Relaxed structures from a DFT study of gaseous PdOCl; name: chlorooxopalladium

They can include metastable forms and fragments. An ion may have rearranged or come apart. Learned potentials proposed many of the starting structures.

The neutral form of PdOCl (1 Cl, 1 O and 1 Pd atoms, quartet), relaxed in ωB97X-D3(BJ):
3
pbc="F F F"
Pd 0.15 -0.014 0.055
O 1.792 -0.164 0.658
Cl -1.942 0.177 -0.713

The cation of PdOCl (1 Cl, 1 O and 1 Pd atoms, charge +1, triplet), relaxed in ωB97X-D3(BJ):
3
pbc="F F F"
Pd 0.172 -0.015 0.066
O 1.827 -0.156 0.698
Cl -1.998 0.171 -0.764

The anion of PdOCl (1 Cl, 1 O and 1 Pd atoms, charge -1, triplet), relaxed in ωB97X-D3(BJ):
3
pbc="F F F"
Pd 0.159 -0.016 0.059
O 1.843 -0.168 0.679
Cl -2.002 0.184 -0.738
